Relaxed structures from a DFT study of Ag on Ru's site at the prismatic ⟨a⟩ edge dislocation in Ru (P63/mmc)

They can include metastable forms and reference structures, such as a clean host or a free molecule. Learned potentials proposed many of the starting structures, and made any amorphous part.

The defect in the dipole's cell (AgRu647), relaxed in PBEsol with the first 418 atoms held:
648
Lattice="36.5623 0 0 1.2785 27.9945 0 0 0 8.4954" pbc="T T T"
Ru 16.396 1.511 0.001
Ru 13.59 1.647 0.001
Ru 35.95 1.571 0.001
Ru 2.203 1.706 0.001
Ru 5.069 1.844 0.001
Ru 10.767 1.772 0.001
Ru 7.897 1.909 0.001
Ru 20.654 3.629 0.001
Ru 17.89 3.741 0.001
Ru 31.65 3.666 0.001
Ru 34.426 3.784 0.001
Ru 0.657 3.914 0.001
Ru 15.121 3.865 0.001
Ru 12.313 3.998 0.001
Ru 3.474 4.056 0.001
Ru 9.509 4.143 0.001
Ru 6.395 4.243 0.001
Ru 22.066 5.915 0.001
Ru 24.777 5.869 0.001
Ru 27.488 5.876 0.001
Ru 30.207 5.932 0.001
Ru 19.352 6 0.001
Ru 32.933 6.026 0.001
Ru 16.627 6.112 0.001
Ru 35.669 6.143 0.001
Ru 13.882 6.231 0.001
Ru 1.887 6.271 0.001
Ru 4.671 6.44 0
Ru 8.126 6.424 0.002
Ru 11.076 6.373 0.001
Ru 23.445 8.224 0.001
Ru 26.122 8.202 0.002
Ru 28.802 8.229 0.001
Ru 20.774 8.295 0.001
Ru 31.477 8.304 0.001
Ru 18.115 8.397 0.001
Ru 34.137 8.417 0.001
Ru 15.479 8.521 0.001
Ru 36.764 8.554 0.001
Ru 2.775 8.739 0.001
Ru 12.884 8.674 0.001
Ru 5.314 8.927 0
Ru 10.343 8.872 0.001
Ru 7.816 8.973 0
Ru 24.787 10.545 0.002
Ru 27.44 10.544 0.001
Ru 22.142 10.601 0.001
Ru 30.089 10.6 0.002
Ru 19.509 10.702 0.001
Ru 32.725 10.705 0.001
Ru 16.89 10.828 0.001
Ru 35.343 10.842 0.001
Ru 1.378 11.002 0.001
Ru 14.286 10.968 0.001
Ru 11.699 11.111 0
Ru 3.963 11.15 0
Ru 9.12 11.232 0
Ru 6.54 11.268 0
Ru 20.863 13.015 0.002
Ru 18.256 13.143 0.001
Ru 33.964 13.14 0.001
Ru 15.657 13.281 0.001
Ru 36.562 13.297 0.001
Ru 2.6 13.446 0.001
Ru 13.059 13.422 0.001
Ru 10.453 13.534 0
Ru 5.211 13.555 0
Ru 7.834 13.588 0
Ru 17.01 15.596 0.001
Ru 1.245 15.732 0.001
Ru 14.404 15.726 0.001
Ru 3.868 15.844 0.001
Ru 11.784 15.834 0.001
Ru 6.508 15.903 0
Ru 9.151 15.898 0
Ru 15.769 18.034 0.001
Ru 2.503 18.141 0.001
Ru 13.133 18.141 0.001
Ru 5.159 18.216 0.001
Ru 7.822 18.243 0
Ru 10.483 18.217 0.001
Ru 14.523 20.439 0.001
Ru 3.776 20.514 0.001
Ru 11.845 20.524 0.001
Ru 6.469 20.566 0.001
Ru 9.158 20.57 0.001
Ru 15.982 22.708 0.001
Ru 2.343 22.786 0.001
Ru 13.249 22.813 0.001
Ru 5.077 22.868 0.001
Ru 7.804 22.904 0.001
Ru 10.526 22.884 0.001
Ru 3.651 25.136 0.001
Ru 14.694 25.067 0.001
Ru 6.417 25.216 0.001
Ru 9.171 25.229 0.001
Ru 11.925 25.176 0.001
Ru 16.175 27.292 0.001
Ru 2.173 27.36 0.001
Ru 13.38 27.418 0.001
Ru 4.981 27.483 0.001
Ru 10.567 27.534 0.001
Ru 7.786 27.562 0.001
Ru 14.957 0.839 2.125
Ru 0.827 0.902 2.125
Ru 3.659 1.037 2.125
Ru 12.157 0.965 2.125
Ru 6.496 1.134 2.125
Ru 9.307 1.102 2.125
Ru 19.245 2.928 2.125
Ru 16.472 3.05 2.125
Ru 33.07 2.978 2.125
Ru 35.86 3.106 2.125
Ru 2.108 3.243 2.125
Ru 13.678 3.187 2.125
Ru 10.872 3.315 2.124
Ru 4.968 3.399 2.125
Ru 7.934 3.515 2.124
Ru 23.413 5.112 2.125
Ru 26.134 5.093 2.125
Ru 28.861 5.13 2.125
Ru 20.689 5.183 2.125
Ru 31.595 5.213 2.125
Ru 17.957 5.288 2.125
Ru 34.339 5.323 2.125
Ru 0.541 5.446 2.125
Ru 15.217 5.404 2.125
Ru 12.43 5.527 2.125
Ru 3.346 5.568 2.125
Ru 6.318 5.638 2.125
Ru 9.603 5.611 2.124
Ru 24.779 7.427 2.125
Ru 27.469 7.432 2.125
Ru 22.092 7.472 2.125
Ru 30.161 7.484 2.125
Ru 19.414 7.556 2.125
Ru 32.845 7.577 2.125
Ru 16.748 7.666 2.125
Ru 35.508 7.695 2.125
Ru 1.57 7.84 2.125
Ru 14.112 7.795 2.125
Ru 4.108 8.04 2.125
Ru 6.596 8.019 2.122
Ru 11.534 7.96 2.124
Ru 9.025 8.075 2.125
Ru 23.453 9.779 2.125
Ru 26.115 9.755 2.125
Ru 28.778 9.782 2.125
Ru 20.803 9.855 2.125
Ru 31.433 9.858 2.125
Ru 18.169 9.961 2.125
Ru 34.069 9.974 2.125
Ru 15.552 10.085 2.125
Ru 36.681 10.11 2.125
Ru 12.957 10.219 2.124
Ru 2.706 10.267 2.124
Ru 5.28 10.43 2.124
Ru 10.38 10.374 2.124
Ru 7.823 10.495 2.124
Ru 22.152 12.162 2.125
Ru 19.533 12.269 2.125
Ru 32.691 12.267 2.125
Ru 16.926 12.399 2.125
Ru 35.298 12.409 2.125
Ru 14.328 12.541 2.125
Ru 1.331 12.571 2.125
Ru 3.927 12.704 2.124
Ru 11.735 12.678 2.124
Ru 6.529 12.803 2.124
Ru 9.135 12.777 2.124
Ru 18.28 14.714 2.125
Ru 15.679 14.852 2.125
Ru 36.534 14.86 2.125
Ru 2.579 14.997 2.124
Ru 13.073 14.981 2.124
Ru 5.198 15.096 2.124
Ru 7.83 15.126 2.124
Ru 10.457 15.081 2.124
Ru 17.046 17.167 2.125
Ru 1.212 17.295 2.125
Ru 14.427 17.294 2.125
Ru 3.847 17.399 2.124
Ru 11.796 17.395 2.124
Ru 6.497 17.454 2.124
Ru 9.149 17.451 2.124
Ru 15.822 19.598 2.125
Ru 2.46 19.695 2.125
Ru 13.163 19.7 2.124
Ru 5.136 19.769 2.124
Ru 7.815 19.795 2.124
Ru 10.493 19.772 2.124
Ru 14.585 21.995 2.125
Ru 3.73 22.066 2.125
Ru 6.45 22.121 2.124
Ru 9.16 22.127 2.124
Ru 11.872 22.081 2.124
Ru 2.289 24.333 2.125
Ru 16.049 24.255 2.125
Ru 5.052 24.422 2.124
Ru 10.537 24.442 2.125
Ru 13.284 24.367 2.125
Ru 7.796 24.463 2.124
Ru 17.544 26.485 2.125
Ru 14.748 26.611 2.125
Ru 37.363 26.559 2.125
Ru 3.606 26.682 2.125
Ru 11.949 26.733 2.125
Ru 6.4 26.777 2.125
Ru 9.174 26.795 2.124
Ru 16.396 1.511 4.249
Ru 13.59 1.647 4.249
Ru 35.95 1.571 4.249
Ru 2.203 1.706 4.249
Ru 5.069 1.844 4.248
Ru 10.767 1.772 4.249
Ru 7.897 1.909 4.248
Ru 20.654 3.629 4.249
Ru 17.89 3.741 4.249
Ru 31.65 3.666 4.249
Ru 34.426 3.784 4.249
Ru 0.657 3.914 4.249
Ru 15.121 3.864 4.249
Ru 12.313 3.998 4.249
Ru 3.474 4.056 4.248
Ru 9.509 4.143 4.249
Ru 6.395 4.243 4.249
Ru 22.066 5.915 4.249
Ru 24.777 5.869 4.249
Ru 27.488 5.876 4.249
Ru 30.207 5.932 4.249
Ru 19.352 6 4.249
Ru 32.933 6.026 4.249
Ru 16.627 6.112 4.249
Ru 35.669 6.143 4.249
Ru 13.882 6.231 4.248
Ru 1.887 6.271 4.248
Ru 4.671 6.439 4.248
Ru 8.126 6.424 4.25
Ru 11.076 6.373 4.249
Ru 23.445 8.224 4.249
Ru 26.122 8.202 4.249
Ru 28.802 8.229 4.249
Ru 20.774 8.295 4.249
Ru 31.477 8.304 4.249
Ru 18.115 8.397 4.249
Ru 34.137 8.417 4.249
Ru 15.479 8.521 4.249
Ru 36.764 8.554 4.249
Ru 2.775 8.739 4.248
Ru 12.884 8.674 4.248
Ru 5.314 8.927 4.248
Ru 10.343 8.872 4.249
Ru 7.816 8.973 4.247
Ru 24.787 10.545 4.249
Ru 27.44 10.544 4.249
Ru 22.142 10.601 4.249
Ru 30.089 10.6 4.249
Ru 19.509 10.702 4.249
Ru 32.725 10.705 4.249
Ru 16.89 10.828 4.249
Ru 35.343 10.842 4.249
Ru 1.378 11.002 4.248
Ru 14.286 10.968 4.249
Ru 11.699 11.111 4.248
Ru 3.963 11.15 4.248
Ru 9.12 11.232 4.248
Ru 6.54 11.268 4.248
Ru 20.863 13.015 4.249
Ru 18.256 13.143 4.249
Ru 33.964 13.14 4.249
Ru 15.657 13.281 4.249
Ru 36.562 13.297 4.249
Ru 2.6 13.446 4.248
Ru 13.059 13.422 4.248
Ru 10.453 13.534 4.248
Ru 5.211 13.555 4.248
Ru 7.834 13.588 4.248
Ru 17.01 15.596 4.249
Ru 1.245 15.732 4.248
Ru 14.404 15.726 4.248
Ru 3.868 15.844 4.248
Ru 11.784 15.834 4.248
Ru 6.508 15.903 4.248
Ru 9.151 15.898 4.248
Ru 15.769 18.034 4.249
Ru 2.503 18.141 4.248
Ru 13.133 18.141 4.248
Ru 5.159 18.216 4.248
Ru 7.822 18.243 4.248
Ru 10.483 18.217 4.248
Ru 14.523 20.439 4.248
Ru 3.776 20.514 4.248
Ru 11.845 20.524 4.248
Ru 6.469 20.566 4.248
Ru 9.158 20.57 4.248
Ru 15.982 22.708 4.249
Ru 2.343 22.786 4.249
Ru 13.249 22.813 4.248
Ru 5.077 22.868 4.248
Ru 7.804 22.904 4.248
Ru 10.526 22.884 4.248
Ru 3.651 25.136 4.249
Ru 14.694 25.067 4.249
Ru 6.417 25.216 4.248
Ru 9.171 25.229 4.248
Ru 11.925 25.176 4.248
Ru 16.175 27.292 4.249
Ru 2.173 27.36 4.249
Ru 13.38 27.418 4.249
Ru 4.981 27.483 4.249
Ru 10.567 27.534 4.248
Ru 7.786 27.562 4.248
Ru 14.957 0.839 6.372
Ru 0.827 0.902 6.372
Ru 3.659 1.037 6.372
Ru 12.157 0.965 6.373
Ru 6.496 1.134 6.372
Ru 9.307 1.102 6.372
Ru 19.245 2.928 6.373
Ru 16.472 3.05 6.373
Ru 33.07 2.978 6.373
Ru 35.86 3.106 6.372
Ru 2.108 3.243 6.372
Ru 13.678 3.187 6.373
Ru 10.872 3.315 6.372
Ru 4.968 3.399 6.372
Ru 7.934 3.515 6.372
Ru 23.413 5.112 6.373
Ru 26.134 5.093 6.373
Ru 28.861 5.13 6.373
Ru 20.689 5.183 6.373
Ru 31.595 5.213 6.373
Ru 17.957 5.288 6.373
Ru 34.339 5.323 6.372
Ru 0.541 5.446 6.372
Ru 15.217 5.404 6.373
Ru 12.43 5.527 6.373
Ru 3.346 5.568 6.373
Ru 6.318 5.638 6.373
Ru 9.602 5.611 6.372
Ru 24.779 7.427 6.373
Ru 27.469 7.432 6.373
Ru 22.092 7.472 6.373
Ru 30.161 7.484 6.373
Ru 19.414 7.556 6.373
Ru 32.845 7.577 6.372
Ru 16.748 7.666 6.373
Ru 35.508 7.695 6.373
Ru 1.57 7.84 6.373
Ru 14.112 7.795 6.372
Ru 4.108 8.04 6.372
Ru 6.596 8.019 6.37
Ru 11.534 7.96 6.372
Ru 9.025 8.075 6.372
Ru 23.453 9.779 6.373
Ru 26.115 9.755 6.373
Ru 28.778 9.782 6.373
Ru 20.803 9.855 6.373
Ru 31.433 9.858 6.373
Ru 18.169 9.961 6.373
Ru 34.069 9.974 6.373
Ru 15.552 10.085 6.372
Ru 36.681 10.11 6.372
Ru 12.957 10.219 6.372
Ru 2.706 10.267 6.372
Ru 5.28 10.43 6.371
Ru 10.38 10.374 6.372
Ru 7.823 10.495 6.371
Ru 22.152 12.162 6.373
Ru 19.533 12.269 6.373
Ru 32.691 12.267 6.373
Ru 16.926 12.399 6.372
Ru 35.298 12.409 6.372
Ru 14.328 12.541 6.372
Ru 1.331 12.571 6.372
Ru 3.927 12.704 6.372
Ru 11.735 12.678 6.372
Ru 6.529 12.803 6.371
Ru 9.135 12.777 6.371
Ru 18.28 14.714 6.372
Ru 15.679 14.852 6.372
Ru 36.534 14.86 6.372
Ru 2.579 14.997 6.372
Ru 13.073 14.981 6.372
Ru 5.198 15.096 6.371
Ru 7.83 15.126 6.372
Ru 10.457 15.081 6.371
Ru 17.046 17.167 6.372
Ru 1.212 17.295 6.372
Ru 14.427 17.294 6.372
Ru 3.847 17.399 6.372
Ru 11.796 17.395 6.372
Ru 6.497 17.454 6.372
Ru 9.149 17.451 6.372
Ru 15.822 19.598 6.372
Ru 2.46 19.695 6.372
Ru 13.163 19.7 6.372
Ru 5.136 19.769 6.372
Ru 7.815 19.795 6.372
Ru 10.493 19.772 6.372
Ru 14.585 21.995 6.372
Ru 3.73 22.066 6.372
Ru 6.45 22.121 6.372
Ru 9.16 22.127 6.372
Ru 11.872 22.081 6.372
Ru 2.289 24.333 6.372
Ru 16.049 24.255 6.372
Ru 5.052 24.422 6.372
Ru 10.537 24.442 6.372
Ru 13.284 24.367 6.372
Ru 7.796 24.463 6.372
Ru 17.544 26.485 6.372
Ru 14.748 26.611 6.372
Ru 37.363 26.559 6.372
Ru 3.606 26.682 6.372
Ru 11.949 26.733 6.372
Ru 6.4 26.777 6.372
Ru 9.174 26.795 6.372
Ru 24.764 1.208 0.001
Ru 27.538 1.225 0.001
Ru 21.978 1.271 0.001
Ru 30.34 1.319 0.001
Ru 19.19 1.385 0.001
Ru 33.136 1.438 0.001
Ru 26.142 3.536 0.001
Ru 23.402 3.553 0.001
Ru 28.886 3.574 0.001
Ru 23.479 12.916 0.002
Ru 26.106 12.869 0.002
Ru 28.738 12.9 0.002
Ru 31.358 12.998 0.001
Ru 24.8 15.212 0.002
Ru 27.408 15.196 0.002
Ru 22.202 15.32 0.001
Ru 30.014 15.279 0.002
Ru 32.608 15.427 0.001
Ru 19.609 15.453 0.001
Ru 35.201 15.589 0.001
Ru 26.117 17.517 0.002
Ru 23.559 17.623 0.002
Ru 28.671 17.551 0.002
Ru 31.235 17.728 0.002
Ru 20.981 17.775 0.001
Ru 18.385 17.91 0.001
Ru 33.821 17.885 0.001
Ru 36.431 18.025 0.001
Ru 27.371 19.833 0.004
Ru 22.4 20.032 0.001
Ru 24.927 19.958 0.001
Ru 29.829 19.972 0
Ru 19.827 20.199 0.001
Ru 32.377 20.155 0.001
Ru 17.189 20.328 0.001
Ru 34.992 20.303 0.001
Ru 1.093 20.422 0.001
Ru 24.327 22.368 0.001
Ag 27.498 22.352 -0.001
Ru 30.64 22.407 0.001
Ru 21.508 22.474 0.001
Ru 18.718 22.59 0.001
Ru 33.382 22.554 0.001
Ru 36.165 22.675 0.001
Ru 25.886 24.563 0.002
Ru 29.026 24.623 0.001
Ru 23.073 24.683 0.001
Ru 20.246 24.81 0.001
Ru 31.821 24.758 0.001
Ru 17.467 24.945 0.001
Ru 34.649 24.89 0.001
Ru 37.429 25.021 0.001
Ru 27.437 26.841 0.001
Ru 24.638 26.903 0.001
Ru 21.778 27.028 0.001
Ru 30.263 26.956 0.001
Ru 33.113 27.092 0.001
Ru 18.979 27.159 0.001
Ru 35.922 27.229 0.001
Ru 26.151 0.437 2.123
Ru 23.364 0.473 2.124
Ru 28.961 0.522 2.122
Ru 20.556 0.579 2.123
Ru 31.766 0.636 2.124
Ru 17.762 0.705 2.125
Ru 34.578 0.77 2.125
Ru 22.012 2.823 2.125
Ru 24.769 2.771 2.126
Ru 27.521 2.784 2.126
Ru 30.289 2.864 2.125
Ru 24.785 12.098 2.126
Ru 27.429 12.094 2.126
Ru 30.069 12.153 2.125
Ru 26.102 14.407 2.124
Ru 28.727 14.439 2.125
Ru 23.483 14.462 2.126
Ru 31.339 14.547 2.126
Ru 20.878 14.574 2.125
Ru 33.938 14.7 2.125
Ru 27.399 16.726 2.129
Ru 24.818 16.763 2.123
Ru 29.98 16.836 2.127
Ru 22.24 16.887 2.125
Ru 19.651 17.026 2.125
Ru 32.563 16.995 2.125
Ru 35.159 17.154 2.125
Ru 26.121 19.024 2.129
Ru 23.598 19.126 2.117
Ru 28.636 19.051 2.132
Ru 21.054 19.321 2.127
Ru 31.169 19.252 2.123
Ru 33.74 19.441 2.126
Ru 18.459 19.473 2.125
Ru 36.364 19.582 2.125
Ru 22.832 21.616 2.123
Ru 32.062 21.718 2.132
Ru 20.053 21.767 2.124
Ru 17.308 21.881 2.124
Ru 34.828 21.857 2.124
Ru 1.006 21.972 2.125
Ru 24.412 23.844 2.124
Ru 30.457 23.926 2.123
Ru 21.622 24.004 2.124
Ru 18.813 24.129 2.125
Ru 33.28 24.088 2.127
Ru 36.075 24.213 2.124
Ru 26.012 26.104 2.134
Ru 23.175 26.227 2.126
Ru 28.888 26.161 2.127
Ru 20.341 26.349 2.124
Ru 31.726 26.291 2.126
Ru 34.554 26.426 2.125
Ru 29.229 21.551 2.161
Ru 27.539 23.84 2.192
Ru 25.822 21.569 2.267
Ru 24.766 1.207 4.249
Ru 27.537 1.222 4.249
Ru 21.981 1.27 4.249
Ru 30.339 1.32 4.249
Ru 19.19 1.385 4.249
Ru 33.136 1.438 4.249
Ru 26.142 3.537 4.249
Ru 23.4 3.555 4.249
Ru 28.888 3.576 4.249
Ru 23.479 12.916 4.249
Ru 26.105 12.869 4.249
Ru 28.739 12.899 4.249
Ru 31.357 12.999 4.249
Ru 24.802 15.219 4.25
Ru 27.408 15.191 4.249
Ru 22.202 15.318 4.249
Ru 30.012 15.286 4.249
Ru 32.607 15.426 4.249
Ru 19.609 15.454 4.249
Ru 35.201 15.589 4.249
Ru 26.117 17.497 4.249
Ru 23.559 17.625 4.249
Ru 28.661 17.55 4.25
Ru 31.234 17.725 4.249
Ru 20.981 17.775 4.249
Ru 18.386 17.909 4.249
Ru 33.82 17.886 4.249
Ru 36.431 18.025 4.249
Ru 24.918 19.905 4.248
Ru 29.832 19.948 4.249
Ru 22.409 20.036 4.249
Ru 19.826 20.202 4.248
Ru 32.371 20.152 4.249
Ru 17.189 20.328 4.249
Ru 34.993 20.304 4.249
Ru 1.093 20.422 4.249
Ru 24.291 22.383 4.249
Ru 27.6 22.4 4.247
Ru 30.585 22.419 4.249
Ru 21.498 22.471 4.248
Ru 18.716 22.59 4.249
Ru 33.396 22.554 4.249
Ru 36.162 22.675 4.249
Ru 25.943 24.511 4.249
Ru 29.01 24.623 4.248
Ru 23.071 24.689 4.249
Ru 20.249 24.81 4.249
Ru 31.815 24.751 4.249
Ru 17.466 24.945 4.248
Ru 34.648 24.893 4.249
Ru 37.43 25.02 4.249
Ru 24.619 26.91 4.249
Ru 27.44 26.862 4.249
Ru 21.775 27.033 4.249
Ru 30.283 26.973 4.249
Ru 33.111 27.093 4.249
Ru 18.979 27.159 4.249
Ru 35.923 27.229 4.249
Ru 27.35 19.992 4.254
Ru 25.821 21.568 6.226
Ru 29.229 21.551 6.336
Ru 27.539 23.84 6.303
Ru 26.151 0.437 6.375
Ru 23.363 0.473 6.374
Ru 28.961 0.521 6.376
Ru 20.556 0.579 6.374
Ru 31.766 0.636 6.374
Ru 17.762 0.705 6.372
Ru 34.578 0.77 6.372
Ru 22.012 2.823 6.373
Ru 24.769 2.771 6.372
Ru 27.522 2.784 6.372
Ru 30.289 2.864 6.373
Ru 24.785 12.098 6.373
Ru 27.429 12.094 6.373
Ru 30.069 12.153 6.373
Ru 26.102 14.407 6.375
Ru 28.727 14.439 6.374
Ru 23.483 14.462 6.372
Ru 31.339 14.547 6.373
Ru 20.878 14.574 6.373
Ru 33.938 14.7 6.373
Ru 27.399 16.726 6.371
Ru 24.819 16.763 6.375
Ru 29.98 16.836 6.372
Ru 22.24 16.887 6.374
Ru 19.651 17.026 6.373
Ru 32.562 16.995 6.373
Ru 35.159 17.154 6.373
Ru 26.12 19.024 6.37
Ru 23.598 19.126 6.38
Ru 28.636 19.051 6.368
Ru 21.054 19.321 6.371
Ru 31.169 19.252 6.375
Ru 33.74 19.441 6.372
Ru 18.459 19.473 6.372
Ru 36.364 19.582 6.373
Ru 22.832 21.616 6.374
Ru 32.062 21.718 6.366
Ru 20.054 21.767 6.373
Ru 17.308 21.881 6.373
Ru 34.828 21.857 6.374
Ru 1.006 21.972 6.372
Ru 24.413 23.844 6.372
Ru 30.457 23.926 6.375
Ru 21.621 24.003 6.373
Ru 18.813 24.129 6.372
Ru 33.28 24.088 6.37
Ru 36.075 24.213 6.373
Ru 26.012 26.103 6.364
Ru 23.175 26.227 6.37
Ru 28.887 26.16 6.37
Ru 20.341 26.349 6.372
Ru 31.726 26.29 6.371
Ru 34.554 26.426 6.372
